Relaxed structures: Sn3Ta on amorphous HfO2

The learned potential PET-MAD made the oxide and the electrode by melting and quenching. DFT then relaxed the atoms toward forces of 0.1 eV/Å.

A periodic stack of oxide and electrode (Hf42O84Sn37Ta12), relaxed in r2SCAN:
175
Lattice="10.5 0 0 0 10.5 0 0 0 27.4727" pbc="T T T"
O 7.265 0.842 0.03
O 3.763 3.807 0.04
O 9.975 0.128 0.211
Hf 3.14 1.809 0.286
O 1.859 5.853 0.438
O 8.849 3.29 0.515
Hf 5.681 10.238 0.639
Hf 6.867 2.754 0.68
Hf 6.159 6.89 0.658
O 1.67 8.447 0.884
O 4.564 8.509 0.898
O 4.36 6.09 1.108
O 7.184 8.743 1.061
O 5.034 1.746 1.322
O 9.761 8.17 1.317
O 10.088 5.293 1.387
Hf 0.206 3.373 1.611
O 2.469 0.476 1.663
Hf 0.467 9.943 1.813
O 7.662 6.14 1.877
O 2.26 3.09 2.049
Hf 0.756 6.82 2.053
O 5.952 3.995 2.216
Hf 3.988 4.378 2.169
O 0.148 1.538 2.447
O 7.503 2.087 2.62
O 5.653 10.241 2.662
Hf 8.187 8.107 2.812
O 9.103 10.044 2.842
O 2.589 7.507 3.022
Hf 4.292 8.763 3.216
O 5.936 7.676 3.328
Hf 2.334 1.432 3.522
Hf 7.555 4.507 3.483
O 1.271 5.306 3.542
Hf 5.781 1.583 3.638
O 9.844 7.202 3.638
O 9.431 3.566 3.686
Hf 9.029 1.263 3.846
O 4.012 2.717 3.764
O 1.257 10.067 3.828
O 4.109 5.32 3.902
O 3.915 0.172 4.35
O 6.358 3.496 4.718
O 7.614 6.04 4.697
O 7.928 8.633 4.712
Hf 2.654 6.557 4.834
O 7.199 0.794 4.856
O 1.172 2.255 4.868
Hf 0.642 4.157 5.075
O 4.052 8.006 5.12
Hf 4.499 3.979 5.538
O 9.619 0.445 5.582
Hf 6.096 7.288 5.558
O 1.089 7.623 5.571
Hf 9.317 7.06 5.714
O 2.466 4.7 5.841
Hf 0.785 9.64 5.775
O 9.957 5.257 6.172
O 4.501 2.041 6.294
O 5.168 5.692 6.3
Hf 7.904 9.785 6.326
Hf 4.228 0.118 6.393
O 5.834 9.394 6.369
O 9.716 8.81 6.794
O 2.348 10.215 6.784
O 7.595 7.567 6.866
Sn 7.472 1.681 8.312
Sn 10.026 3.019 8.268
Sn 5.202 3.445 9.1
Sn 2.151 3.502 9.559
Sn 4.786 0.177 9.843
Sn 3.24 7.701 10.076
Sn 9.885 0.995 10.664
Sn 5.437 5.867 10.682
Sn 9.178 4.084 10.773
Sn 6.81 1.882 11.202
Sn 8.16 6.869 11.278
Sn 2.678 1.218 11.434
Sn 1.483 5.935 11.476
Sn 5.98 8.841 11.971
Ta 0.956 3.19 12.573
Sn 3.909 3.902 12.734
Ta 6.731 4.447 12.947
Sn 2.663 9.16 12.923
Ta 0.367 0.445 13.254
Ta 8.796 2.264 13.271
Ta 9.584 5.19 13.329
Ta 4.26 6.878 13.29
Sn 10.44 7.939 13.525
Sn 8.087 9.96 13.803
Ta 1.773 5.163 14.319
Ta 7.725 6.955 14.456
Sn 6.082 1.7 14.673
Sn 2.898 2.379 15.101
Sn 5.476 8.705 15.282
Ta 0.085 3.115 15.38
Sn 5.296 5.346 15.398
Ta 7.905 4.035 15.485
Ta 10.14 6.087 15.915
Sn 2.516 7.501 15.856
Sn 1.282 10.416 15.871
Ta 8.87 1.213 16.176
Sn 9.068 8.808 16.414
Sn 1.839 4.441 17.374
Sn 7.344 6.435 17.508
Sn 6.274 2.585 17.69
Sn 6.623 10.008 17.935
Sn 9.203 4.14 18.051
Sn 0.581 1.579 18.185
Sn 3.586 0.43 18.346
Sn 4.593 5.212 18.362
Sn 0.552 7.132 18.554
Sn 3.345 7.961 18.696
Sn 9.175 9.353 19.481
Sn 8.251 1.62 19.619
O 3.23 0.917 20.542
O 0.087 6.318 20.543
O 7.393 4.536 20.706
O 7.954 7.962 21.013
Hf 8.542 6.08 21.138
Hf 1.681 2.082 21.223
O 5.785 9.956 21.405
O 2.061 4.001 21.476
O 10.412 1.778 21.869
Hf 4.478 0.686 22.118
O 4.954 2.819 22.114
Hf 1.248 5.825 22.188
Hf 6.628 3.987 22.423
Hf 7.193 9.098 22.511
O 9.273 9.79 22.565
O 9.779 5.568 22.714
O 3.289 5.929 22.718
O 7.249 5.897 22.808
O 2.648 1.829 22.984
O 3.357 9.536 23.066
O 8.189 3.084 23.225
Hf 3.422 3.835 23.223
Hf 9.179 1.191 23.313
O 1.326 7.585 23.292
O 7.196 0.528 23.4
O 5.605 7.927 23.573
Hf 3.561 7.638 23.841
O 1.296 4.611 23.989
O 5.292 4.616 23.997
Hf 10.326 8.744 24.021
O 8.298 8.071 24.074
O 4.818 0.866 24.182
Hf 9.612 4.35 24.285
O 0.753 0.031 24.391
O 10.156 2.487 24.707
Hf 6.955 6.773 24.708
Hf 3.083 0.094 24.853
O 3.301 3.443 25.191
O 7.976 5.03 25.247
O 8.772 0.364 25.365
Hf 6.516 0.768 25.35
O 2.966 6.223 25.575
O 3.208 8.719 25.59
O 10.146 8.454 25.925
Hf 5.099 4.403 26
Hf 0.123 1.155 26.1
O 6.199 2.697 26.089
Hf 1.834 4.666 26.135
O 10.332 5.084 26.084
O 5.437 6.532 26.142
O 6.576 9.408 26.102
O 2.034 0.762 26.425
O 4.452 0.547 26.634
O 7.897 7.124 26.732
Hf 8.584 9.182 26.918
O 1.037 2.868 27.247
Hf 8.697 5.324 27.317
Hf 3.075 7.436 27.344
O 6.652 4.768 27.442

A periodic stack of oxide and electrode (Hf42O84Sn37Ta12), relaxed in r2SCAN:
175
Lattice="10.5 0 0 0 10.5 0 0 0 27.1723" pbc="T T T"
O 5.524 3.909 0.08
Hf 1.014 4.388 0.075
Hf 1.227 0.836 0.435
O 6.856 5.925 0.464
O 0.676 9.348 0.519
Hf 4.73 5.897 0.621
O 9.391 7.512 0.643
O 3.171 7.595 0.635
O 9.324 0.77 0.653
O 7.424 9.311 0.654
Hf 7.81 4.152 0.955
Hf 3.906 2.96 1.087
Hf 1.054 7.417 1.091
O 5.551 1.411 1.192
Hf 7.554 7.518 1.489
O 1.938 3.278 1.641
O 2.621 10.327 1.788
O 9.681 3.494 1.871
O 0.827 5.592 1.861
Hf 4.19 9.104 1.868
O 5.516 7.442 2.139
O 4.333 4.751 2.226
O 0.692 1.107 2.414
Hf 9.221 1.488 2.551
O 7.48 2.776 2.563
O 7.429 5.402 2.829
O 4.113 2.355 3.041
O 0.402 8.238 3.038
O 7.694 0.281 3.118
Hf 5.961 1.518 3.231
Hf 0.761 4.015 3.258
O 8.088 7.93 3.426
O 4.962 10.179 3.362
O 2.997 8.4 3.506
Hf 1.372 10.017 3.462
O 2.229 5.319 4.081
Hf 3.863 4.084 4.172
O 9.737 2.702 4.273
O 9.858 5.221 4.272
Hf 6.391 6.714 4.268
O 9.975 0.119 4.434
Hf 8.075 4.093 4.377
O 2.033 2.916 4.53
Hf 9.945 7.189 4.525
O 5.979 3.291 4.557
O 4.626 5.953 4.773
Hf 7.838 9.664 4.838
O 2.556 0.184 4.974
Hf 2.86 7.089 4.972
O 6.276 0.726 5.242
O 6.167 8.542 5.16
Hf 4.508 9.869 5.409
O 7.446 5.643 5.458
O 1.034 7.356 5.628
O 8.897 8.198 5.849
Hf 9.596 1.553 5.986
Hf 2.544 1.874 6.124
O 7.965 2.81 6.121
O 4.023 3.349 6.166
O 3.72 8.315 6.267
Hf 5.854 2.405 6.415
O 8.436 0.061 6.601
O 4.328 0.917 6.772
O 0.769 1.822 6.956
Sn 8.902 8.871 7.973
Sn 1.31 8.355 8.485
Sn 10.432 5.638 9.02
Sn 6.535 3.818 9.165
Sn 6.864 7.103 9.334
Sn 7.815 0.921 9.803
Sn 3.965 7.627 10.077
Sn 2.697 4.976 10.297
Sn 0.273 9.861 10.791
Sn 5.216 10.191 11.006
Sn 10.166 3.314 11.099
Sn 4.277 2.538 11.176
Ta 8.319 5.48 11.272
Sn 0.453 6.893 11.619
Sn 7.928 8.873 11.632
Ta 7.219 3.045 11.743
Ta 1.381 1.349 12.38
Sn 5.546 5.381 12.352
Ta 9.092 1.013 12.554
Sn 2.907 9.343 12.572
Ta 3.141 6.558 13.095
Sn 1.418 4.216 13.478
Sn 8.271 6.745 13.742
Sn 9.07 3.586 14.057
Sn 6.386 1.908 14.15
Sn 3.163 1.784 14.53
Sn 7.91 9.844 14.635
Sn 0.392 10.444 14.706
Sn 1.008 7.419 14.793
Sn 4.999 7.855 14.774
Sn 3.694 4.888 15.451
Ta 9.46 5.763 16.149
Sn 6.766 4.663 16.23
Ta 7.409 7.58 16.312
Ta 4.967 2.55 16.616
Sn 3.83 10.174 16.619
Sn 10.179 0.719 17.49
Sn 1.369 5.473 17.593
Sn 10.027 8.209 17.642
Sn 9.081 3.584 17.84
Sn 6.815 9.868 17.758
Sn 5.279 6.818 17.984
Sn 2.243 2.053 18.233
Ta 3.816 4.429 18.367
Sn 2.628 8.16 18.431
Ta 4.834 1.133 18.995
Sn 8.185 6.284 18.99
Ta 7.818 1.465 19.181
Ta 6.256 3.515 19.228
O 1.064 0.218 20.531
O 3.624 5.048 20.488
O 4.275 0.305 20.722
Hf 1.648 4.971 20.747
O 0.578 6.659 20.692
O 9.425 8.796 20.903
Hf 0.996 8.785 20.968
O 8.013 1.265 21.098
O 1.436 3.042 21.319
O 6.346 3.82 21.253
O 5.046 7.788 21.286
Hf 5.303 5.814 21.351
Hf 2.411 1.219 21.491
Hf 5.945 1.725 21.833
O 9.774 4.56 21.848
Hf 9.39 6.825 22.015
Hf 8.463 9.941 22.202
O 7.248 6.001 22.267
Hf 4.588 9.364 22.284
O 2.469 9.581 22.366
O 6.38 10.306 22.358
O 2.035 5.147 22.77
O 0.441 7.961 22.788
O 4.192 1.327 22.901
Hf 8.017 4.197 22.936
O 7.988 8.185 23.052
O 4.718 5.831 23.221
O 10.026 10.473 23.214
Hf 0.709 3.6 23.278
O 1.733 1.821 23.524
O 6.81 2.595 23.49
O 9.338 5.828 23.862
O 9.408 2.994 24.061
Hf 6.579 6.994 24.138
O 5.155 8.582 24.121
Hf 0.953 9.384 24.175
O 7.01 4.933 24.638
Hf 3.08 5.47 24.584
O 4.099 3.556 24.726
O 2.455 7.423 24.705
Hf 3.345 1.592 24.799
O 1.396 4.293 25.049
O 2.8 10.081 25.076
Hf 5.999 3.314 25.299
O 10.192 8.318 25.299
O 5.32 1.314 25.456
O 8.046 0.155 25.593
O 0.232 0.279 25.722
Hf 9.307 1.811 25.693
Hf 9.431 6.436 25.733
O 7.705 7.502 25.679
Hf 3.856 8.407 25.692
O 4.803 6.545 25.766
O 7.582 2.566 26.613
O 0.843 6.365 26.581
O 0.348 2.534 26.738
Hf 9.281 9.409 26.746
O 2.94 1.748 26.84
O 9.274 4.748 26.844
Hf 6.407 0.398 26.869
O 3.096 4.802 26.998
O 4.896 9.517 27.125

A periodic stack of oxide and electrode (Hf42O84Sn37Ta12), relaxed in r2SCAN:
175
Lattice="10.5 0 0 0 10.5 0 0 0 27.3139" pbc="T T T"
Hf 8.521 4.979 0.098
Hf 8.714 9.594 0.277
O 1.937 0.434 0.517
Hf 5.769 7.064 0.465
O 4.51 0.58 0.665
O 10.117 8.168 0.763
O 1.776 5.476 1.013
O 7.064 8.729 0.995
O 4.842 3.447 1.143
O 2.213 8.154 1.128
O 7.149 1.105 1.22
O 2.272 2.988 1.378
O 4.583 8.692 1.409
O 7.085 5.707 1.473
O 10.294 2.443 1.665
O 9.68 5.237 1.713
O 4.536 6.181 2.025
O 9.618 10.361 1.99
Hf 2.942 1.235 2.279
Hf 5.879 10.178 2.294
Hf 0.858 4.173 2.389
Hf 8.674 1.668 2.638
Hf 5.686 4.417 2.739
Hf 0.306 8.738 2.665
O 7.48 3.453 2.832
Hf 3.512 7.715 2.888
O 4.685 1.032 3.115
O 2.004 10.048 3.078
Hf 8.462 5.565 3.5
O 1.553 7.289 3.492
O 9.276 7.458 3.473
O 7.423 0.17 3.589
O 5.074 8.967 3.804
O 9.882 4.045 3.931
O 2.107 4.654 3.874
O 2.138 1.976 3.981
O 6.433 5.806 4.098
O 4.896 3.598 4.407
O 9.517 1.478 4.495
O 10.429 9.447 4.608
O 3.713 7.153 4.832
Hf 1.355 0.314 4.993
Hf 1.9 6.21 5.302
Hf 7.952 0.378 5.488
O 8.765 5.869 5.452
Hf 2.531 3.312 5.575
Hf 9.45 7.77 5.563
Hf 4.746 9.305 5.742
Hf 9.818 3.24 5.796
Hf 5.261 5.948 5.822
O 2.861 9.925 5.828
O 5.952 0.437 5.9
Hf 5.709 2.69 6.025
O 0.906 4.481 6.143
O 0.898 1.958 6.199
O 7.843 2.326 6.174
O 3.401 5.128 6.225
O 0.678 7.358 6.319
O 8.345 9.194 6.373
O 3.888 2.366 6.649
O 5.562 7.733 6.6
O 6.062 4.438 6.808
Sn 8.669 4.412 8.59
Sn 1.785 10.002 9.082
Sn 4.549 0.782 9.191
Sn 3.178 7.131 9.359
Sn 2.877 4.088 9.705
Sn 0.061 2.63 9.796
Sn 8.402 7.326 9.756
Sn 9.417 10.384 9.991
Sn 5.655 5.896 10.116
Sn 6.728 3.089 10.315
Sn 6.676 9.95 10.912
Sn 0.798 6.819 10.988
Ta 2.352 1.599 11.092
Sn 3.587 9.432 11.556
Sn 8.879 4.967 11.661
Ta 5.047 1.57 12.102
Ta 6.842 7.363 12.397
Sn 0.538 9.725 12.37
Sn 3.393 3.807 12.633
Ta 4.295 6.806 12.628
Sn 0.123 2.632 12.837
Ta 6.209 4.625 12.98
Ta 5.578 9.866 13.662
Ta 2.787 0.944 13.766
Sn 1.391 6.02 13.775
Sn 7.64 1.942 13.877
Sn 8.238 9.377 14.405
Sn 8.578 6.266 14.494
Ta 4.901 2.356 14.843
Sn 3.182 8.656 14.752
Ta 5.749 7.301 14.934
Ta 1.778 3.361 15.117
Ta 0.33 8.479 15.082
Sn 4.083 5.11 15.357
Sn 0.315 0.804 15.544
Ta 6.841 4.224 15.614
Sn 9.553 3.62 15.966
Sn 5.716 10.159 16.646
Sn 3.142 1.298 16.933
Sn 0.182 6.403 17.13
Sn 8.784 9.012 17.497
Sn 6.954 6.735 17.585
Sn 4.097 7.577 17.572
Sn 1.541 9.29 17.674
Sn 5.311 3.162 17.845
Sn 2.409 4.634 17.885
Sn 0.629 2.172 18.423
Sn 7.729 1.264 18.613
Sn 8.124 4.32 18.55
O 1.766 1.218 20.165
O 0.149 8.125 20.398
Hf 1.254 9.734 20.731
O 3.145 9.143 20.754
O 4.803 0.874 21.001
O 7.557 1.08 21.012
O 3.619 3.906 21.037
O 6.901 8.839 21.18
Hf 3.199 2.001 21.28
O 8.731 6.031 21.42
O 9.982 3.096 21.629
O 6.902 3.742 21.562
O 5.075 7.03 21.63
Hf 4.867 9.334 21.572
O 10.159 0.207 21.66
Hf 0.097 7.073 22.038
Hf 3.695 5.571 22.051
O 1.852 6.119 22.095
Hf 7.06 7.08 22.146
Hf 8.28 10.131 22.166
Hf 6.175 2.034 22.257
Hf 8.578 4.278 22.403
O 2.126 0.874 22.761
O 1.115 8.72 22.811
Hf 0.11 1.802 22.942
O 8.869 8.129 22.91
O 6.347 0.078 23.079
O 4.283 2.274 23.105
O 4.045 9.195 23.412
O 1.576 3.317 23.65
O 8.864 0.856 23.744
O 7.35 5.583 23.703
O 4.479 5.109 23.791
O 10.057 5.88 23.785
O 6.616 8.028 24.005
O 6.814 2.942 24.08
O 9.475 3.269 24.108
Hf 2.132 9.698 24.168
Hf 2.984 2.131 24.631
Hf 8.513 7.131 24.814
Hf 5.612 9.64 24.773
O 1.151 0.926 25.033
Hf 0.52 4.519 24.997
Hf 5.897 4.689 25.047
Hf 8.286 2.046 25.301
O 3.698 0.215 25.368
O 6.599 0.741 25.81
O 4.499 3.056 25.849
O 1.984 5.656 25.836
O 8.733 8.786 25.783
O 1.936 8.561 25.867
O 1.946 3.12 26.188
O 7.214 6.207 26.231
O 9.834 6.138 26.285
O 4.967 8.463 26.299
O 9.885 3.54 26.517
O 7.214 3.454 26.634
O 9.359 0.906 26.691
O 4.777 5.583 26.668
Hf 1.106 7.049 27.105
Hf 0.629 1.806 27.158
Hf 3.342 9.481 27.206
Hf 5.753 2.006 27.259
Hf 3.208 4.381 27.277
